Relaxed crystal structures

Rb3Mo2Cl9 (P63/mmc), relaxed in r2SCAN+rVV10:
{"group": "P6_3/mmc", "cell": {"a": 7.073, "c": 17.085}, "sites": [["Rb", "2b", 0, 0, 0.25], ["Rb", "4f", "1/3", "2/3", 0.0724], ["Mo", "4f", "1/3", "2/3", 0.6698], ["Cl", "6h", 0.4961, 0.9922, 0.25], ["Cl", "12k", 0.1721, 0.3442, 0.5906]]}

Rb2Nb3Cl9 (C2/m), relaxed in r2SCAN+rVV10:
{"group": "C2/m", "cell": {"a": 10.65, "b": 16.068, "c": 9.652, "beta": 117.7}, "sites": [["Rb", "8j", 0.599, 0.1552, 0.322], ["Nb", "4i", 0.1029, 0, 0.8624], ["Nb", "8j", 0.1367, 0.0908, 0.1413], ["Cl", "4i", 0.232, 0, 0.696], ["Cl", "8j", 0.3085, 0.2055, 0.3189], ["Cl", "4g", 0, 0.2149, 0], ["Cl", "4i", 0.3262, 0, 0.3347], ["Cl", "8j", 0.2822, 0.1082, 0.0047], ["Cl", "8j", 0.9603, 0.1082, 0.6739]]}

Rb3B2Cl9 (P-1), relaxed in r2SCAN+rVV10:
{"group": "P-1", "cell": {"a": 5.258, "b": 3.967, "c": 19.339, "alpha": 93.21, "beta": 100.14, "gamma": 91.43}, "sites": [["Rb", "1d", 0.5, 0, 0], ["Rb", "2i", 0.0973, 0.0434, 0.1452], ["B", "2i", 0.2631, 0.7931, 0.3689], ["Cl", "1c", 0, 0.5, 0], ["Cl", "2i", 0.5938, 0.5412, 0.1468], ["Cl", "2i", 0.0386, 0.6291, 0.2966], ["Cl", "2i", 0.5312, 1.0305, 0.3554], ["Cl", "2i", 0.2118, 0.7273, 0.4534]]}

BCl3 (P63/m), no spin, relaxed in r2SCAN+rVV10:
{"group": "P6_3/m", "cell": {"a": 6.004, "c": 6.357}, "sites": [["B", "2c", "1/3", "2/3", 0.25], ["Cl", "6h", 0.0524, 0.3687, 0.25]]}

Tl3B2Cl9 (P-1), relaxed in r2SCAN+rVV10:
{"group": "P-1", "cell": {"a": 5.32, "b": 3.811, "c": 37.04, "alpha": 91.9, "beta": 91.67, "gamma": 91.88}, "sites": [["Tl", "2i", 0.2584, 0.0097, 0.0364], ["Tl", "2i", 0.7764, 0.0375, 0.1094], ["Tl", "2i", 0.3025, 0.0452, 0.1802], ["B", "2i", 0.3044, 0.7512, 0.2951], ["B", "2i", 0.5991, 0.1492, 0.4314], ["Cl", "2i", 0.7569, 0.5114, 0.0354], ["Cl", "2i", 0.2695, 0.5367, 0.1104], ["Cl", "2i", 0.7701, 0.5579, 0.1799], ["Cl", "2i", 0.1218, 0.591, 0.2579], ["Cl", "2i", 0.5847, -0.0135, 0.2885], ["Cl", "2i", 0.2015, 0.6843, 0.3385], ["Cl", "2i", 0.7308, 0.242, 0.3902], ["Cl", "2i", 0.3115, 0.9174, 0.4324], ["Cl", "2i", 0.7543, 0.2838, 0.4717]]}

Li3B2Cl9 (P21), relaxed in r2SCAN+rVV10:
{"group": "P2_1", "cell": {"a": 5.034, "b": 5.034, "c": 23.646, "beta": 92.88}, "sites": [["Li", "2a", 0.2524, 0.0032, 0.0004], ["Li", "2a", 0.7784, 0.0064, 0.1041], ["Li", "2a", 0.2707, 0.5, 0.1041], ["B", "2a", 0.0012, 0.3141, 0.2605], ["B", "2a", 0.291, 0.0584, 0.4111], ["Cl", "2a", 0.7516, 0.0032, 0], ["Cl", "2a", 0.2789, 0.0005, 0.1089], ["Cl", "2a", 0.7726, 0.5064, 0.1106], ["Cl", "2a", 0.8443, 0.0375, 0.2297], ["Cl", "2a", 0.2704, 0.4636, 0.2297], ["Cl", "2a", 0.8874, 0.4428, 0.3231], ["Cl", "2a", 0.4045, 0.9317, 0.3483], ["Cl", "2a", 0.0259, 0.9093, 0.4431], ["Cl", "2a", 0.4482, 0.3318, 0.4432]]}

Li3B2Cl9 (P21), relaxed in r2SCAN:
{"group": "P2_1", "cell": {"a": 5.082, "b": 5.082, "c": 24.876, "beta": 92.15}, "sites": [["Li", "2a", 0.2518, 0.0058, 0.0004], ["Li", "2a", 0.7716, 0.0085, 0.0989], ["Li", "2a", 0.2653, 0.5032, 0.099], ["B", "2a", -0.0102, 0.3147, 0.2555], ["B", "2a", 0.2937, 0.0384, 0.4105], ["Cl", "2a", 0.7512, 0.0059, 0], ["Cl", "2a", 0.2716, 0.0039, 0.104], ["Cl", "2a", 0.767, 0.5081, 0.1053], ["Cl", "2a", 0.8325, 0.0453, 0.2253], ["Cl", "2a", 0.2535, 0.4662, 0.2252], ["Cl", "2a", 0.8823, 0.434, 0.3163], ["Cl", "2a", 0.3992, 0.9229, 0.3492], ["Cl", "2a", 0.0337, 0.8862, 0.4417], ["Cl", "2a", 0.452, 0.3044, 0.4418]]}

Tl3As2Cl9 (P-3m1), relaxed in r2SCAN+rVV10:
{"group": "P-3m1", "cell": {"a": 7.042, "c": 8.695}, "sites": [["Tl", "1a", 0, 0, 0], ["Tl", "2d", "1/3", "2/3", 0.6896], ["As", "2d", "1/3", "2/3", 0.1964], ["Cl", "3e", 0.5, 0, 0], ["Cl", "6i", 0.1715, 0.8285, 0.3379]]}

Tl3As2Cl9 (P-1), no spin, relaxed in r2SCAN+rVV10:
{"group": "P-1", "cell": {"a": 6.948, "b": 6.825, "c": 18.434, "alpha": 98.03, "beta": 91.4, "gamma": 68.78}, "sites": [["Tl", "2i", 0.2204, 0.2306, 0.0148], ["Tl", "2i", 0.9378, 0.016, 0.167], ["Tl", "2i", 0.5289, 0.584, 0.1269], ["As", "2i", 0.3092, 0.426, 0.248], ["As", "2i", 0.8131, 1.0146, 0.4115], ["Cl", "2i", 0.7618, 0.2421, -0.0013], ["Cl", "2i", 0.9664, 0.5465, 0.144], ["Cl", "2i", 0.4901, 0.0345, 0.14], ["Cl", "2i", 0.2008, 0.7697, 0.2984], ["Cl", "2i", 0.6271, 0.3519, 0.2961], ["Cl", "2i", 0.1609, 0.3042, 0.3238], ["Cl", "2i", 0.6584, 0.8481, 0.3341], ["Cl", "2i", 0.5511, 0.222, 0.481], ["Cl", "2i", 0.9424, 0.7568, 0.4794]]}

K3Mo2Cl9 (P63/m), relaxed in r2SCAN+rVV10:
{"group": "P6_3/m", "cell": {"a": 7.011, "c": 16.712}, "sites": [["K", "2a", 0, 0, 0.25], ["K", "4f", "1/3", "2/3", 0.5679], ["Mo", "4f", "1/3", "2/3", 0.3305], ["Cl", "6h", 0.4593, 0.45, 0.25], ["Cl", "12i", 0.1284, 0.3435, 0.4107]]}

Li3B2Cl9 (P-1), relaxed in r2SCAN+rVV10:
{"group": "P-1", "cell": {"a": 5.035, "b": 5.019, "c": 23.855, "alpha": 87.09, "beta": 86.68, "gamma": 91.26}, "sites": [["Li", "2i", 0.2522, 0.7476, 0.0004], ["Li", "2i", 0.7249, 0.7281, 0.1034], ["Li", "2i", 0.2175, 0.2207, 0.1034], ["B", "2i", 0.8665, -0.0039, 0.2585], ["B", "2i", 0.0821, 0.707, 0.4086], ["Cl", "2i", 0.7516, 0.7516, 0], ["Cl", "2i", 0.223, 0.7199, 0.1082], ["Cl", "2i", 0.7157, 0.2264, 0.1099], ["Cl", "2i", 0.7223, 0.725, 0.2278], ["Cl", "2i", 0.1538, 0.1563, 0.228], ["Cl", "2i", 0.7215, 0.1082, 0.3207], ["Cl", "2i", 0.2228, 0.5922, 0.3463], ["Cl", "2i", 0.7942, 0.5518, 0.4401], ["Cl", "2i", 0.2316, 0.972, 0.4402]]}

Li3B2Cl9 (C2), relaxed in r2SCAN+rVV10:
{"group": "C2", "cell": {"a": 11.133, "b": 5.149, "c": 10.673, "beta": 105.99}, "sites": [["Li", "4c", 0.1596, 0.75, 0.0652], ["Li", "2b", 0, 0.2309, 0.5], ["B", "4c", 0.8357, 0.7313, 0.2823], ["Cl", "2a", 0, 0.0172, 0], ["Cl", "4c", 0.8453, 0.5151, 0.141], ["Cl", "4c", 0.6932, 0.9329, 0.2389], ["Cl", "4c", 0.9803, 0.9273, 0.3238], ["Cl", "4c", 0.8243, 0.5206, 0.4203]]}
